Relaxed structures from a DFT study of these cases:
- Al on Ga's site with added H near the interface of amorphous SiO2 on amorphous InGaZnO4
- Al on Ga's site near the interface of amorphous SiO2 on amorphous InGaZnO4

They can include metastable forms and reference structures, such as a clean host or a free molecule. Learned potentials proposed many of the starting structures, and made any amorphous part.

A periodic cell (Ga20HIn20O150Si35Zn20, charge -1), relaxed in r2SCAN:
246
Lattice="11 0 0 0 11 0 0 0 26.3236" pbc="T T T"
Si 9.299 10.061 0.117
O 4.743 10.302 0.056
O 7.608 9.972 0.163
O 6.729 1.888 0.378
O 9.755 0.53 0.46
O 4.634 3.714 0.546
O 1.522 7.472 0.48
Zn 8.837 2.137 0.624
Zn 0.46 5.759 0.563
Ga 6.272 0.161 0.72
O 2.137 2.507 0.702
O 2.075 10.443 0.769
In 5.393 5.786 0.919
O 9.561 5.985 0.992
O 6.645 7.455 1.151
O 9.966 9.001 1.174
Ga 0.861 8.688 1.901
Zn 2.985 3.865 1.961
In 8.633 7.499 1.96
In 1.858 0.989 2.166
O 9.025 3.231 2.192
O 1.062 4.734 2.185
O 6.08 10.826 2.502
O 4.274 5.363 2.653
Zn 4.658 9.331 2.7
O 2.616 8.425 2.813
Ga 10.675 3.627 2.856
O 10.885 7.464 3.097
O 0.703 10.246 3.124
O 6.015 2.874 3.167
O 0.42 2.014 3.294
O 3.519 10.874 3.257
O 3.124 2.5 3.419
Zn 7.866 2.522 3.531
Zn 3.58 6.94 3.652
O 8.146 8.559 3.7
Ga 5.578 4.555 3.773
Zn 7.476 10.328 3.803
In 4.978 1.237 3.9
O 7.048 5.669 3.882
Zn 0.777 5.916 3.894
Ga 2.237 9.825 4.117
O 5.068 8.111 4.192
O 8.527 0.855 4.355
O 10.368 4.54 4.506
In 10.665 0.612 4.649
In 9.947 8.221 4.827
O 2.389 6.136 4.939
Zn 6.801 7.431 4.859
Ga 2.581 2.209 5.178
O 5.959 10.597 5.168
O 1.797 0.544 5.345
O 4.796 4.592 5.445
In 8.422 5.015 5.385
O 7.335 3.201 5.59
O 2.658 8.978 5.687
O 10.691 9.854 5.803
O 4.317 1.872 5.87
O 8.566 7.029 5.927
Zn 4.741 9.033 5.986
H 6.44 10.774 5.994
O 0.162 7.003 6.128
O 1.913 3.568 6.278
Zn 10.921 3.744 6.342
Ga 3.184 4.998 6.26
O 10.281 1.897 6.35
In 8.185 1.463 6.488
Ga 1.866 7.511 6.526
Ga 5.665 3.498 6.726
O 6.128 7.884 6.917
O 8.059 10.452 7.136
In 1.93 10.494 7.224
O 9.459 4.807 7.318
O 3.012 6.378 7.45
Ga 9.966 6.684 7.545
Ga 4.49 0.964 7.641
O 6.184 1.761 7.58
Zn 9.949 9.891 7.611
O 4.222 10.14 7.561
O 6.608 4.903 7.671
Ga 7.455 8.817 7.802
O 4.057 3.886 7.901
O 2.715 1.284 8.127
O 1.595 8.624 8.177
O 9.164 8.197 8.329
Zn 10.476 1.72 8.442
Ga 2.428 3.058 8.439
Zn 5.642 6.565 8.365
O 8.562 2.244 8.491
O 0.273 10.982 8.485
Ga 7.982 4.053 8.618
O 0.599 3.318 8.762
O 0.324 6.233 8.826
Ga 6.766 1.454 9.421
In 2.288 6.962 9.414
O 4.354 7.614 9.5
O 6.809 9.186 9.505
O 4.981 0.741 9.666
Ga 10.782 4.721 9.672
In 4.717 9.615 9.692
Zn 4.844 4.106 9.835
O 6.63 3.288 9.917
O 8.947 4.888 9.972
Zn 0.917 9.629 9.971
O 3.134 3.029 10.245
O 6.288 6.108 10.445
O 3.484 5.549 10.592
O 2.834 10.117 10.741
O 7.665 0.687 10.831
In 8.361 9.588 10.825
O 10.315 10.299 10.88
In 3.145 1.123 10.989
O 1.387 8.001 11.106
Ga 7.925 5.845 11.242
O 0.54 4.971 11.344
Ga 4.775 6.731 11.319
O 9.777 2.493 11.421
Zn 2.365 4.257 11.53
O 8.973 7.296 11.66
Ga 10.582 0.87 11.827
In 7.743 2.66 11.789
O 1.274 1.593 11.978
O 4.751 8.49 12.05
O 5.715 2.488 12.35
In 0.138 6.901 12.357
Zn 10.572 3.82 12.61
O 7.607 4.63 12.597
In 2.69 8.927 12.718
O 7.557 9.468 12.759
O 3.607 1.099 13.075
O 4.567 5.716 13.091
O 9.931 0.052 13.424
O 2.179 6.857 13.407
Si 5.115 1.525 13.544
O 2.457 4.157 13.468
Zn 8.507 7.92 13.527
Ga 5.755 9.194 13.511
Zn 7.915 0.203 13.618
O 10.217 5.486 13.643
O 5.937 0.122 13.672
O 10.399 8.382 13.712
O 1.37 10.152 13.776
In 5.956 4.215 13.893
Si 3.112 5.616 13.901
In 1.899 2.028 13.993
O 8.213 2.087 13.993
O 10.854 2.684 14.156
Si 10.834 9.878 14.154
O 6.674 7.777 14.407
O 4.081 9.205 14.513
O 5.109 2.527 14.788
Si 9.451 2.532 14.968
Si 9.746 5.435 15.187
O 8.658 6.634 15.438
O 9.069 4.011 15.535
O 6.342 5.313 15.53
O 3.411 5.64 15.495
Si 7.008 6.734 15.623
O 10.367 10.017 15.718
O 2.108 2.018 15.976
O 0.039 5.655 16.121
Si 4.05 9.682 16.075
O 9.698 1.535 16.216
O 5.373 10.585 16.288
O 2.739 10.512 16.505
O 7.892 10.732 16.506
Si 9.494 10.994 16.657
Si 3.59 5.109 17.015
O 6.646 7.408 17.047
Si 2.473 0.998 17.137
O 4.395 3.732 17.064
O 4.205 8.448 17.098
Si 6.506 0.172 17.251
O 6.319 1.775 17.391
O 2.092 4.941 17.639
Si 0.575 5.498 17.622
Si 4.968 2.517 17.929
Si 5.252 7.493 17.871
O 3.793 1.407 18.006
O 4.452 6.101 17.973
O 1.276 0.93 18.224
O 9.934 10.748 18.186
O 0.552 6.991 18.265
O 10.586 4.537 18.481
O 6.44 10.536 18.742
Si 10.925 0.701 19.046
O 10.073 2.058 19.28
O 5.721 8.068 19.323
O 5.363 3.083 19.405
O 2.587 8.097 19.596
Si 1.137 7.378 19.706
Si 10.34 3.569 19.751
Si 5.851 9.591 19.904
O 4.325 9.949 20.34
O 3.124 4.023 20.396
O 0.28 0.032 20.465
O 0.148 8.398 20.481
O 1.319 6.024 20.558
O 0.659 3.506 20.673
Si 4.702 3.842 20.65
O 9.11 4.105 20.68
O 5.28 5.346 20.862
Si 3.318 8.805 20.865
Si 1.777 4.572 21.072
O 6.718 9.742 21.25
Si 0.596 9.715 21.329
O 4.04 7.633 21.737
O 2.165 9.555 21.714
O 4.934 2.988 22.002
Si 5.021 6.39 22.07
Si 8.807 3.95 22.264
O 6.48 6.957 22.42
O 7.514 3.023 22.501
O 1.937 4.706 22.664
O 10.815 9.809 22.716
O 6.059 0.81 22.833
O 8.899 8.028 22.843
Si 6.74 10.342 22.775
Si 6.087 2.409 22.972
O 10.134 3.39 22.992
O 8.533 5.397 22.997
O 8.321 10.593 23.09
Si 7.854 6.868 23.225
O 4.384 5.543 23.324
Si 9.423 9.466 23.417
O 6.077 9.352 23.839
Si 2.923 5.056 23.882
O 5.756 2.855 24.492
Si 10.563 3.411 24.564
O 2.358 6.355 24.68
O 0.742 2.328 24.782
O 2.961 3.696 24.773
O 7.585 6.907 24.829
O 9.689 9.422 24.997
O 3.002 0.923 25.099
O 10.906 4.905 25.138
O 2.835 9.083 25.056
O 9.142 3.136 25.333
Si 2.245 2.361 25.411
In 8.704 5.241 25.641
Si 2.738 7.572 25.691
In 6.181 8.439 25.65
Si 3.146 10.475 25.881
Si 5.937 3.194 26.066
O 4.288 7.268 26.177
O 6.857 4.54 26.265

A periodic cell (Ga20HIn20O150Si35Zn20, charge -1), relaxed in r2SCAN:
246
Lattice="11 0 0 0 11 0 0 0 26.3236" pbc="T T T"
O 4.769 10.33 0.004
Si 9.318 10.074 0.11
O 7.627 9.991 0.163
O 9.786 0.546 0.422
O 6.738 1.905 0.385
O 4.636 3.739 0.549
O 1.544 7.496 0.498
Zn 8.856 2.143 0.594
Zn 0.469 5.784 0.561
Ga 6.28 0.174 0.709
O 2.138 2.523 0.698
O 2.124 10.461 0.782
In 5.4 5.813 0.92
O 9.573 6.028 0.981
O 6.646 7.486 1.158
O 9.983 9.031 1.185
Zn 2.99 3.898 1.947
Ga 0.886 8.705 1.919
In 8.638 7.531 1.953
O 9.072 3.261 2.138
In 1.89 1.007 2.168
O 1.077 4.755 2.178
O 6.075 10.828 2.49
O 4.28 5.411 2.657
Ga 10.705 3.628 2.847
O 2.667 8.459 2.839
Zn 4.675 9.363 2.772
O 6.042 2.931 3.119
O 10.911 7.487 3.109
O 0.734 10.265 3.123
O 0.49 2.048 3.336
O 3.542 10.913 3.312
O 3.154 2.538 3.407
Zn 7.893 2.567 3.473
Zn 3.592 6.965 3.685
O 8.144 8.586 3.698
Zn 7.549 10.381 3.719
Ga 5.575 4.583 3.773
In 4.998 1.317 3.879
O 7.041 5.697 3.882
Zn 0.772 5.916 3.898
Ga 2.254 9.854 4.144
O 8.633 0.9 4.19
O 5.071 8.188 4.333
O 10.357 4.534 4.494
In 10.681 0.616 4.65
In 9.937 8.217 4.834
O 2.382 6.134 4.943
Zn 6.824 7.452 4.872
O 6.343 0.138 5.177
Ga 2.562 2.222 5.153
O 1.791 0.546 5.36
O 4.78 4.596 5.44
In 8.406 4.995 5.376
O 7.31 3.185 5.566
O 2.596 8.959 5.716
O 10.679 9.847 5.813
O 4.276 1.878 5.869
O 8.545 7.017 5.911
H 5.878 10.645 5.865
O 0.122 6.965 6.125
Zn 4.569 8.698 6.203
O 10.175 1.861 6.331
O 1.877 3.562 6.271
Zn 10.875 3.685 6.317
Ga 3.17 4.993 6.279
In 8.026 1.323 6.371
Ga 1.799 7.489 6.545
Ga 5.649 3.495 6.713
O 6.148 7.831 6.997
In 1.904 10.492 7.233
O 9.436 4.776 7.305
O 8.116 10.447 7.316
O 3.045 6.432 7.422
O 4.287 10.127 7.511
Ga 4.478 0.964 7.64
O 6.133 1.798 7.593
Ga 9.952 6.632 7.556
Zn 9.976 9.843 7.649
O 6.593 4.873 7.682
O 4.001 3.896 7.888
Ga 7.47 8.802 7.855
O 2.715 1.249 8.151
O 1.576 8.615 8.191
O 9.174 8.135 8.348
Zn 10.386 1.677 8.382
O 8.495 2.198 8.448
Ga 2.388 3.028 8.427
Zn 5.71 6.528 8.463
O 0.274 10.979 8.504
Ga 7.976 4.011 8.602
O 0.559 3.256 8.755
O 0.359 6.169 8.793
Ga 6.792 1.444 9.394
In 2.299 6.944 9.415
O 4.351 7.609 9.517
O 6.815 9.114 9.567
O 4.992 0.713 9.663
Ga 10.785 4.678 9.668
In 4.74 9.603 9.727
Zn 4.825 4.061 9.823
O 6.62 3.274 9.929
O 8.947 4.87 9.949
Zn 0.919 9.618 9.987
O 3.113 3.009 10.233
O 6.3 6.109 10.461
O 3.498 5.526 10.592
O 2.838 10.101 10.749
O 7.655 0.672 10.832
In 8.361 9.593 10.857
O 10.318 10.284 10.896
In 3.141 1.109 10.986
O 1.391 7.981 11.105
Ga 7.942 5.82 11.24
O 0.537 4.952 11.338
Ga 4.776 6.714 11.338
O 9.765 2.48 11.425
Zn 2.364 4.242 11.53
O 8.982 7.272 11.673
Ga 10.58 0.864 11.831
In 7.728 2.636 11.79
O 1.272 1.584 11.98
O 4.756 8.48 12.06
O 5.704 2.483 12.36
In 0.139 6.888 12.357
Zn 10.559 3.809 12.608
O 7.615 4.61 12.597
In 2.692 8.916 12.725
O 7.57 9.459 12.793
O 3.602 1.086 13.075
O 4.574 5.704 13.097
O 9.933 0.046 13.433
O 2.185 6.845 13.407
O 2.463 4.147 13.469
Zn 8.513 7.898 13.538
Ga 5.759 9.183 13.522
Si 5.108 1.514 13.55
O 10.225 5.474 13.646
O 5.936 0.113 13.67
Zn 7.917 0.193 13.662
O 10.405 8.372 13.716
O 1.373 10.143 13.781
In 5.963 4.197 13.899
Si 3.117 5.605 13.904
In 1.896 2.018 13.994
O 8.21 2.081 14.008
O 10.854 2.678 14.155
Si 10.837 9.869 14.158
O 6.665 7.756 14.412
O 4.083 9.197 14.521
O 5.104 2.512 14.797
Si 9.456 2.528 14.974
Si 9.754 5.429 15.189
O 8.66 6.626 15.433
O 9.078 4.006 15.544
O 6.349 5.293 15.538
O 3.415 5.633 15.498
Si 7.009 6.718 15.627
O 10.371 10.008 15.724
O 2.108 2.01 15.977
O 0.046 5.66 16.12
Si 4.055 9.678 16.081
O 9.712 1.532 16.221
O 5.374 10.589 16.285
O 2.742 10.504 16.512
O 7.895 10.74 16.491
Si 9.499 10.991 16.658
Si 3.593 5.107 17.02
Si 2.473 0.992 17.14
O 4.395 3.729 17.071
O 6.655 7.392 17.053
O 4.221 8.449 17.106
Si 6.51 0.174 17.246
O 6.32 1.775 17.398
O 2.095 4.943 17.643
Si 0.579 5.504 17.622
Si 4.967 2.514 17.937
Si 5.263 7.489 17.879
O 3.792 1.403 18.01
O 4.456 6.1 17.977
O 1.273 0.922 18.225
O 9.927 10.75 18.191
O 0.558 6.999 18.261
O 10.586 4.547 18.479
O 6.455 10.529 18.733
Si 10.921 0.705 19.048
O 10.076 2.067 19.277
O 5.735 8.066 19.329
O 5.359 3.079 19.414
O 2.593 8.109 19.587
Si 10.34 3.577 19.749
Si 1.145 7.387 19.701
Si 5.865 9.594 19.901
O 4.339 9.955 20.332
O 3.124 4.021 20.41
O 0.272 0.04 20.47
O 0.157 8.405 20.478
O 1.331 6.033 20.551
O 0.658 3.518 20.672
Si 4.703 3.843 20.659
O 9.107 4.112 20.674
O 5.277 5.349 20.863
Si 3.325 8.816 20.857
Si 1.777 4.582 21.075
O 6.733 9.761 21.245
Si 0.602 9.722 21.328
O 4.041 7.642 21.73
O 2.174 9.571 21.703
O 4.941 2.994 22.013
Si 5.02 6.399 22.067
Si 8.81 3.965 22.26
O 6.479 6.965 22.415
O 7.522 3.033 22.505
O 1.929 4.727 22.668
O 10.827 9.805 22.72
O 6.074 0.822 22.845
O 8.898 8.036 22.838
Si 6.757 10.355 22.773
Si 6.096 2.42 22.982
O 10.145 3.413 22.981
O 8.533 5.41 22.99
O 8.338 10.604 23.09
Si 7.851 6.879 23.223
O 4.379 5.559 23.323
Si 9.432 9.467 23.417
O 6.098 9.353 23.827
Si 2.918 5.075 23.884
O 5.766 2.872 24.501
Si 10.566 3.432 24.554
O 2.356 6.374 24.689
O 0.741 2.347 24.776
O 2.961 3.715 24.773
O 7.583 6.916 24.828
O 9.697 9.41 24.998
O 2.998 0.942 25.088
O 10.91 4.922 25.14
O 2.836 9.103 25.052
O 9.137 3.157 25.309
Si 2.243 2.379 25.407
In 8.709 5.257 25.647
In 6.187 8.46 25.648
Si 2.748 7.594 25.692
Si 3.165 10.496 25.868
Si 5.943 3.213 26.076
O 4.3 7.287 26.164
O 6.865 4.558 26.28

A periodic cell (Ga20HIn20O150Si35Zn20, charge +1), relaxed in r2SCAN:
246
Lattice="11 0 0 0 11 0 0 0 26.3236" pbc="T T T"
Si 9.316 10.083 0.132
O 4.73 10.261 0.145
O 7.623 9.954 0.207
O 6.721 1.876 0.406
O 1.554 7.449 0.512
O 9.746 0.54 0.554
Zn 8.829 2.154 0.634
O 4.654 3.728 0.566
Zn 0.463 5.756 0.564
Ga 6.28 0.146 0.734
O 2.165 2.489 0.725
O 2.051 10.397 0.799
In 5.421 5.775 0.908
O 9.555 5.985 0.984
O 6.644 7.458 1.169
O 10.009 9.007 1.164
In 8.648 7.534 1.893
Ga 0.912 8.713 1.873
Zn 3.011 3.855 1.959
In 1.855 0.983 2.172
O 9.04 3.224 2.225
O 1.073 4.723 2.196
O 6.084 10.827 2.525
O 4.312 5.37 2.66
Zn 4.643 9.342 2.683
O 2.679 8.439 2.82
Ga 10.691 3.623 2.872
O 10.944 7.472 3.082
O 0.723 10.241 3.144
O 6.029 2.853 3.193
O 0.443 2.016 3.325
O 3.519 10.891 3.27
O 3.14 2.509 3.439
Zn 7.88 2.513 3.546
Zn 3.617 6.943 3.668
O 8.177 8.565 3.651
Ga 5.584 4.535 3.782
Zn 7.489 10.322 3.801
In 4.983 1.229 3.913
O 7.053 5.642 3.893
Zn 0.807 5.915 3.881
Ga 2.254 9.826 4.132
O 5.103 8.128 4.202
O 8.534 0.847 4.375
O 10.378 4.544 4.515
In 10.679 0.612 4.66
Zn 6.832 7.432 4.827
In 9.97 8.207 4.782
O 2.415 6.13 4.935
Ga 2.592 2.199 5.19
O 5.993 10.602 5.182
O 1.804 0.534 5.37
In 8.431 5.011 5.388
O 4.808 4.58 5.451
O 7.358 3.199 5.592
O 2.679 8.974 5.692
O 10.644 9.848 5.774
O 4.328 1.857 5.876
O 8.573 7.03 5.858
Zn 4.774 9.032 6.002
H 6.479 10.763 6.008
O 0.177 7.012 6.105
O 10.29 1.903 6.349
O 1.925 3.567 6.274
Ga 3.198 4.995 6.268
Zn 10.937 3.747 6.353
In 8.201 1.47 6.503
Ga 1.878 7.51 6.526
Ga 5.679 3.508 6.742
O 6.163 7.898 6.944
In 1.975 10.489 7.248
O 8.065 10.475 7.173
O 9.475 4.824 7.295
O 3.018 6.38 7.448
Ga 10 6.681 7.529
O 6.2 1.78 7.58
Zn 9.974 9.883 7.602
O 4.243 10.14 7.568
Ga 4.511 0.964 7.655
O 6.631 4.916 7.658
Ga 7.471 8.838 7.839
O 4.068 3.892 7.899
O 2.732 1.292 8.122
O 1.587 8.624 8.161
O 9.184 8.187 8.276
Ga 2.442 3.062 8.444
Zn 5.679 6.585 8.399
Zn 10.488 1.722 8.454
O 8.585 2.269 8.486
O 0.288 10.986 8.463
Ga 7.984 4.065 8.634
O 0.609 3.33 8.746
O 0.354 6.224 8.796
Ga 6.769 1.476 9.43
In 2.3 6.984 9.414
O 4.361 7.634 9.492
O 6.842 9.181 9.547
O 4.993 0.744 9.656
Ga 10.793 4.733 9.673
In 4.744 9.622 9.74
O 6.639 3.305 9.91
Zn 4.852 4.112 9.864
O 8.959 4.941 9.942
Zn 0.911 9.651 9.995
O 3.14 3.038 10.241
O 6.285 6.114 10.43
O 3.49 5.56 10.574
O 2.836 10.135 10.723
O 7.667 0.699 10.816
In 8.356 9.623 10.912
O 10.304 10.346 10.857
In 3.134 1.138 10.998
O 1.389 8.018 11.092
Ga 7.928 5.861 11.241
O 0.546 4.992 11.335
Ga 4.777 6.738 11.332
O 9.771 2.523 11.405
Zn 2.37 4.273 11.531
O 8.954 7.329 11.659
Ga 10.573 0.903 11.846
In 7.743 2.639 11.831
O 1.268 1.621 11.964
O 4.762 8.518 12.029
O 5.702 2.493 12.321
In 0.15 6.922 12.368
Zn 10.566 3.848 12.61
O 7.605 4.635 12.577
In 2.699 8.946 12.74
O 7.576 9.491 12.836
O 3.597 1.11 13.064
O 4.572 5.729 13.07
O 9.914 0.065 13.417
O 2.193 6.875 13.387
Si 5.107 1.539 13.528
O 2.458 4.176 13.457
Ga 5.752 9.204 13.531
O 10.222 5.513 13.638
Zn 8.512 7.91 13.564
O 5.927 0.138 13.662
O 10.408 8.404 13.697
O 1.363 10.185 13.743
Zn 7.903 0.197 13.794
In 5.963 4.23 13.901
Si 3.12 5.63 13.898
In 1.897 2.047 13.999
O 8.209 2.106 14.005
O 10.847 2.694 14.134
Si 10.834 9.901 14.148
O 6.634 7.75 14.382
O 4.072 9.214 14.506
O 5.103 2.547 14.765
Si 9.457 2.56 14.974
Si 9.751 5.467 15.189
O 8.647 6.665 15.404
O 9.075 4.04 15.524
O 6.357 5.305 15.54
O 3.428 5.647 15.482
Si 6.992 6.742 15.62
O 10.371 10.04 15.709
O 2.105 2.038 15.973
O 0.031 5.694 16.13
Si 4.042 9.69 16.079
O 9.712 1.559 16.212
O 5.379 10.577 16.273
O 7.891 10.77 16.446
O 2.734 10.531 16.485
Si 9.498 0.017 16.654
Si 3.591 5.112 17.012
O 6.633 7.43 17.032
Si 2.462 1.012 17.136
O 4.394 3.734 17.056
O 4.191 8.455 17.096
Si 6.505 0.176 17.241
O 6.306 1.776 17.385
O 2.089 4.948 17.62
Si 0.575 5.513 17.631
Si 4.96 2.523 17.934
Si 5.244 7.503 17.871
O 3.782 1.414 18.007
O 4.454 6.105 17.964
O 1.25 0.938 18.203
O 9.906 10.769 18.185
O 0.563 6.997 18.286
O 10.588 4.545 18.485
O 6.466 10.525 18.725
Si 10.911 0.715 19.048
O 10.062 2.073 19.292
O 5.722 8.072 19.32
O 5.361 3.091 19.406
O 2.6 8.09 19.616
Si 1.145 7.38 19.729
Si 10.344 3.582 19.761
Si 5.859 9.596 19.897
O 4.334 9.96 20.328
O 3.132 4.039 20.408
O 0.282 0.039 20.458
O 0.158 8.405 20.498
O 1.317 6.029 20.591
O 0.666 3.506 20.678
Si 4.71 3.858 20.653
O 9.127 4.132 20.708
O 5.288 5.362 20.868
Si 3.33 8.819 20.872
Si 1.78 4.573 21.084
Si 0.608 9.73 21.33
O 6.712 9.743 21.257
O 2.178 9.575 21.718
O 4.061 7.658 21.759
O 4.95 3.012 22.012
Si 5.028 6.401 22.077
Si 8.827 3.957 22.286
O 6.492 6.956 22.448
O 7.532 3.035 22.529
O 1.942 4.683 22.684
O 10.824 9.831 22.72
O 6.06 0.823 22.838
Si 6.738 10.355 22.775
O 8.914 8.037 22.886
Si 6.098 2.42 22.974
O 10.153 3.388 23.014
O 8.553 5.395 23.064
O 8.318 10.602 23.092
Si 7.866 6.877 23.246
O 4.391 5.548 23.335
Si 9.435 9.492 23.418
Si 2.941 5.028 23.887
O 6.073 9.384 23.868
O 5.769 2.856 24.507
Si 10.58 3.39 24.58
O 2.373 6.306 24.727
O 0.753 2.304 24.819
O 2.985 3.663 24.784
O 7.587 6.917 24.858
O 9.704 9.485 25.005
O 2.849 9.053 25.084
O 3.013 0.889 25.151
O 10.92 4.883 25.17
O 9.152 3.123 25.346
Si 2.262 2.339 25.426
In 8.72 5.232 25.607
In 6.193 8.432 25.643
Si 2.76 7.537 25.706
Si 3.143 10.438 25.915
Si 5.95 3.189 26.074
O 4.315 7.253 26.194
O 6.889 4.523 26.298

A periodic cell (Ga20HIn20O150Si35Zn20, charge +1), relaxed in r2SCAN:
246
Lattice="11 0 0 0 11 0 0 0 26.3236" pbc="T T T"
Si 9.337 10.074 0.104
O 4.763 10.278 0.082
O 7.643 9.952 0.192
O 6.739 1.877 0.411
O 9.789 0.541 0.453
O 1.563 7.466 0.507
Zn 8.863 2.137 0.553
O 4.659 3.729 0.574
Zn 0.45 5.781 0.571
Ga 6.3 0.14 0.74
O 2.166 2.492 0.726
O 2.113 10.41 0.822
In 5.405 5.784 0.908
O 9.541 6.03 0.962
O 6.601 7.487 1.154
O 10.021 9.031 1.175
In 8.604 7.582 1.83
Ga 0.947 8.714 1.878
Zn 3.018 3.86 1.96
O 9.08 3.232 2.131
In 1.922 0.994 2.199
O 1.079 4.714 2.175
O 6.086 10.771 2.515
O 4.315 5.392 2.674
Zn 4.655 9.354 2.688
Ga 10.717 3.584 2.839
O 2.773 8.442 2.817
O 0.026 7.457 3.062
O 6.017 2.812 3.167
O 0.762 10.218 3.152
O 0.469 1.993 3.336
O 3.547 10.917 3.344
O 3.155 2.523 3.441
Zn 7.875 2.45 3.359
O 8.167 8.522 3.633
Zn 3.706 6.978 3.747
Ga 5.555 4.481 3.778
O 7.016 5.601 3.875
Zn 0.845 5.878 3.861
Zn 7.465 10.28 3.856
In 5.072 1.177 4.032
Ga 2.288 9.81 4.136
O 8.576 0.849 4.207
O 5.166 8.226 4.3
O 10.382 4.502 4.477
In 10.658 0.571 4.654
In 9.967 8.124 4.726
Zn 6.86 7.378 4.826
O 2.44 6.128 4.935
Ga 2.557 2.186 5.161
In 8.415 4.904 5.314
O 6.278 10.893 5.337
O 1.741 0.537 5.413
O 4.767 4.559 5.443
O 7.26 3.164 5.596
O 2.653 8.999 5.706
O 8.596 6.917 5.818
O 10.377 9.818 5.751
O 4.256 1.845 5.911
Zn 5.108 9.31 6.002
O 0.196 6.978 6.065
In 7.935 1.278 6.321
O 10.104 1.83 6.301
O 1.871 3.541 6.271
Zn 10.879 3.617 6.289
Ga 3.168 4.962 6.295
Ga 1.915 7.483 6.453
Ga 5.65 3.521 6.746
O 6.261 7.942 6.989
O 9.439 4.708 7.246
In 2.063 10.477 7.265
O 3.059 6.403 7.435
Ga 10.024 6.518 7.452
O 6.133 1.824 7.633
O 4.272 10.138 7.58
O 8.222 10.497 7.606
Ga 4.507 0.967 7.658
O 6.577 4.914 7.685
Zn 10.37 9.502 7.655
O 3.999 3.901 7.893
Ga 7.576 8.692 7.987
O 1.456 8.596 8.092
O 2.754 1.262 8.217
Zn 10.385 1.629 8.319
Zn 5.592 6.586 8.35
O 9.266 8.022 8.273
O 8.487 2.185 8.437
Ga 2.39 3.034 8.455
H 8.303 10.903 8.484
O 0.335 10.96 8.456
Ga 7.967 4.011 8.589
O 0.39 6.08 8.72
O 0.553 3.211 8.766
In 2.253 6.984 9.375
Ga 6.729 1.525 9.467
O 4.327 7.659 9.48
O 6.903 9.109 9.649
O 5.001 0.712 9.715
Ga 10.771 4.646 9.667
Zn 4.834 4.15 9.842
In 4.79 9.613 9.795
O 6.624 3.333 9.941
O 8.937 4.931 9.892
Zn 0.933 9.724 10.059
O 3.133 3.06 10.245
O 6.24 6.103 10.421
O 3.447 5.591 10.565
O 2.832 10.132 10.744
O 7.668 0.688 10.807
O 10.285 10.382 10.853
In 3.124 1.148 10.976
O 1.355 8.023 11.059
In 8.365 9.621 11.051
Ga 7.897 5.84 11.202
O 0.514 4.993 11.323
Ga 4.748 6.743 11.325
O 9.749 2.551 11.419
Zn 2.348 4.29 11.524
O 8.911 7.319 11.666
Ga 10.554 0.936 11.851
In 7.732 2.629 11.859
O 1.257 1.63 11.958
O 4.765 8.529 12.026
O 5.695 2.488 12.328
In 0.128 6.927 12.344
Zn 10.547 3.87 12.622
O 7.595 4.641 12.573
In 2.688 8.953 12.736
O 7.585 9.488 12.956
O 3.578 1.108 13.05
O 4.548 5.729 13.062
O 9.89 0.076 13.411
O 2.177 6.886 13.372
Si 5.083 1.535 13.527
O 2.428 4.189 13.453
O 10.211 5.532 13.644
Zn 8.494 7.852 13.594
Ga 5.738 9.193 13.555
O 5.904 0.136 13.663
O 10.388 8.412 13.67
O 1.344 10.188 13.729
Zn 7.874 0.199 13.929
In 5.938 4.23 13.886
Si 3.098 5.639 13.892
In 1.89 2.055 13.99
O 8.195 2.115 14.036
O 10.837 2.702 14.132
Si 10.813 9.907 14.13
O 6.571 7.694 14.376
O 4.051 9.208 14.508
O 5.065 2.548 14.759
Si 9.457 2.572 14.985
Si 9.744 5.481 15.194
O 8.62 6.667 15.398
O 9.085 4.051 15.542
O 3.413 5.656 15.477
O 6.355 5.261 15.552
Si 6.958 6.711 15.621
O 10.355 10.039 15.696
O 2.082 2.035 15.967
O 0.019 5.731 16.131
Si 4.025 9.688 16.079
O 9.722 1.566 16.217
O 5.369 10.571 16.262
O 7.88 10.797 16.396
O 2.72 10.532 16.482
Si 9.494 0.023 16.643
Si 3.572 5.114 17.007
O 6.613 7.41 17.03
Si 2.443 1.012 17.131
O 4.375 3.737 17.054
O 4.18 8.459 17.1
Si 6.495 0.182 17.223
O 6.287 1.777 17.372
O 2.07 4.943 17.61
Si 0.564 5.526 17.631
Si 4.943 2.525 17.93
Si 5.228 7.501 17.875
O 3.764 1.416 18
O 4.429 6.108 17.965
O 1.231 0.927 18.198
O 9.878 10.771 18.178
O 0.569 7.007 18.29
O 10.568 4.559 18.473
O 6.483 10.516 18.698
Si 10.888 0.716 19.043
O 10.049 2.081 19.278
O 5.721 8.075 19.317
O 5.354 3.087 19.401
O 2.608 8.113 19.606
Si 10.327 3.591 19.747
Si 1.164 7.385 19.73
Si 5.872 9.603 19.885
O 4.35 9.978 20.317
O 3.122 3.992 20.415
O 0.249 0.036 20.453
O 0.172 8.399 20.506
O 1.359 6.03 20.578
O 0.651 3.518 20.659
Si 4.705 3.851 20.652
O 9.111 4.139 20.695
O 5.249 5.37 20.848
Si 3.337 8.844 20.863
Si 1.78 4.563 21.08
O 6.736 9.764 21.235
Si 0.608 9.736 21.326
O 2.183 9.611 21.698
O 4.059 7.68 21.753
O 4.973 3.021 22.015
Si 5.012 6.41 22.063
Si 8.831 3.966 22.278
O 6.485 6.946 22.42
O 7.551 3.027 22.533
O 1.931 4.675 22.68
O 10.829 9.822 22.719
O 6.074 0.826 22.841
Si 6.751 10.358 22.762
O 8.904 8.03 22.856
Si 6.115 2.423 22.982
O 10.178 3.421 22.986
O 8.543 5.398 23.058
O 8.329 10.596 23.101
Si 7.851 6.878 23.232
O 4.374 5.561 23.322
Si 9.438 9.471 23.41
O 6.075 9.368 23.827
Si 2.927 5.043 23.882
O 5.785 2.861 24.515
Si 10.588 3.419 24.557
O 2.351 6.332 24.701
O 0.754 2.33 24.811
O 2.982 3.688 24.793
O 7.567 6.924 24.842
O 9.709 9.42 24.995
O 3.008 0.906 25.14
O 2.845 9.073 25.076
O 10.916 4.904 25.171
O 9.142 3.145 25.29
Si 2.26 2.356 25.427
In 8.712 5.244 25.598
In 6.165 8.449 25.62
Si 2.755 7.553 25.687
Si 3.163 10.456 25.902
Si 5.96 3.192 26.085
O 4.308 7.249 26.158
O 6.89 4.532 26.311
